Relaxed structures: In6Sb3Te2Se

In In6Sb3Te2Se, a fraction x of the Sb atoms was replaced by Bi. Every composition used one cell of 12 atoms with 3 of these sites, and the atoms and the lattice relaxed.

In6Sb3Te2Se (C2/m), relaxed in GAM (VASP):
{"group": "C2/m", "cell": {"a": 14.099, "b": 6.383, "c": 8.979, "beta": 107.86}, "sites": [["In", "2a", 0, 0, 0], ["In", "2c", 0, 0, 0.5], ["In", "4i", 0.1597, 0.5, 0.8196], ["In", "4i", 0.16, 0.5, 0.3413], ["Sb", "2b", 0, 0.5, 0], ["Sb", "4i", 0.1662, 0, 0.3362], ["Se", "2d", 0, 0.5, 0.5], ["Te", "4i", 0.1655, 0, 0.8303]]}

In6BiSb2Te2Se (C2/m), relaxed in PBEsol (our DFT code):
{"group": "C2/m", "cell": {"a": 13.447, "b": 6.093, "c": 8.582, "beta": 108.18}, "sites": [["Bi", "2b", 0, 0.5, 0], ["In", "2a", 0, 0, 0], ["In", "2c", 0, 0, 0.5], ["In", "4i", 0.1628, 0.5, 0.3464], ["In", "4i", 0.1635, 0.5, 0.8172], ["Sb", "4i", 0.1647, 0, 0.3347], ["Se", "2d", 0, 0.5, 0.5], ["Te", "4i", 0.1682, 0, 0.8318]]}

In6BiSb2Te2Se (C2/m), relaxed in GAM (VASP):
{"group": "C2/m", "cell": {"a": 14.161, "b": 6.443, "c": 9.073, "beta": 108.03}, "sites": [["Bi", "2b", 0, 0.5, 0], ["In", "2a", 0, 0, 0], ["In", "2c", 0, 0, 0.5], ["In", "4i", 0.163, 0.5, 0.3499], ["In", "4i", 0.163, 0.5, 0.8143], ["Sb", "4i", 0.1665, 0, 0.3376], ["Se", "2d", 0, 0.5, 0.5], ["Te", "4i", 0.1647, 0, 0.8281]]}

In6BiSb2Te2Se (C2/m), relaxed in HSE06 (our DFT code):
{"group": "C2/m", "cell": {"a": 13.512, "b": 6.138, "c": 8.641, "beta": 107.92}, "sites": [["Bi", "2b", 0, 0.5, 0], ["In", "2a", 0, 0, 0], ["In", "2c", 0, 0, 0.5], ["In", "4i", 0.1626, 0.5, 0.346], ["In", "4i", 0.1636, 0.5, 0.8172], ["Sb", "4i", 0.1651, 0, 0.3357], ["Se", "2d", 0, 0.5, 0.5], ["Te", "4i", 0.1672, 0, 0.8304]]}

In6Bi2SbTe2Se (Cm), relaxed in PBEsol (our DFT code):
{"group": "Cm", "cell": {"a": 13.537, "b": 6.123, "c": 8.621, "beta": 108.23}, "sites": [["Bi", "2a", 0.1689, 0, 0.8348], ["Bi", "2a", 0.3316, 0.5, 0.1677], ["In", "2a", 0.1687, 0.5, 0.3488], ["In", "2a", 0.1722, 0.5, 0.8192], ["In", "2a", 0.3352, 0, 0.6631], ["In", "2a", 0.3379, 0, 0.1744], ["In", "2a", 0.4918, 0.5, 0.9856], ["In", "2a", 0.4945, 0.5, 0.5078], ["Sb", "2a", 0.4997, 0, 0.5029], ["Se", "2a", 0.3328, 0.5, 0.6638], ["Te", "2a", 0.0015, 0.5, 0.9982], ["Te", "2a", 0.1652, 0, 0.3337]]}

In6Bi2SbTe2Se (Cm), relaxed in HSE06 (our DFT code):
{"group": "Cm", "cell": {"a": 13.608, "b": 6.167, "c": 8.684, "beta": 108.0}, "sites": [["Bi", "2a", 0.1686, 0, 0.8334], ["Bi", "2a", 0.3322, 0.5, 0.1685], ["In", "2a", 0.1689, 0.5, 0.3489], ["In", "2a", 0.1719, 0.5, 0.8197], ["In", "2a", 0.3354, 0, 0.663], ["In", "2a", 0.3376, 0, 0.1744], ["In", "2a", 0.4919, 0.5, 0.9854], ["In", "2a", 0.4943, 0.5, 0.5078], ["Sb", "2a", 0.4997, 0, 0.5029], ["Se", "2a", 0.3326, 0.5, 0.6639], ["Te", "2a", 0.0003, 0.5, 0.9972], ["Te", "2a", 0.1663, 0, 0.3352]]}

In6Bi3Te2Se (C2/m), relaxed in PBEsol (our DFT code):
{"group": "C2/m", "cell": {"a": 13.631, "b": 6.152, "c": 8.66, "beta": 108.26}, "sites": [["Bi", "2b", 0, 0.5, 0], ["Bi", "4i", 0.1663, 0, 0.3342], ["In", "2a", 0, 0, 0], ["In", "2c", 0, 0, 0.5], ["In", "4i", 0.1591, 0.5, 0.3417], ["In", "4i", 0.1599, 0.5, 0.82], ["Se", "2d", 0, 0.5, 0.5], ["Te", "4i", 0.1682, 0, 0.8326]]}

In6Bi3Te2Se (C2/m), relaxed in GAM (VASP):
{"group": "C2/m", "cell": {"a": 14.449, "b": 6.52, "c": 9.192, "beta": 108.16}, "sites": [["Bi", "2b", 0, 0.5, 0], ["Bi", "4i", 0.1667, 0, 0.3351], ["In", "2a", 0, 0, 0], ["In", "2c", 0, 0, 0.5], ["In", "4i", 0.1562, 0.5, 0.3451], ["In", "4i", 0.1589, 0.5, 0.8182], ["Se", "2d", 0, 0.5, 0.5], ["Te", "4i", 0.1632, 0, 0.829]]}

In6Bi3Te2Se (C2/m), relaxed in HSE06 (our DFT code):
{"group": "C2/m", "cell": {"a": 13.712, "b": 6.194, "c": 8.725, "beta": 108.08}, "sites": [["Bi", "2b", 0, 0.5, 0], ["Bi", "4i", 0.1662, 0, 0.3344], ["In", "2a", 0, 0, 0], ["In", "2c", 0, 0, 0.5], ["In", "4i", 0.1592, 0.5, 0.3416], ["In", "4i", 0.1597, 0.5, 0.8196], ["Se", "2d", 0, 0.5, 0.5], ["Te", "4i", 0.167, 0, 0.8315]]}
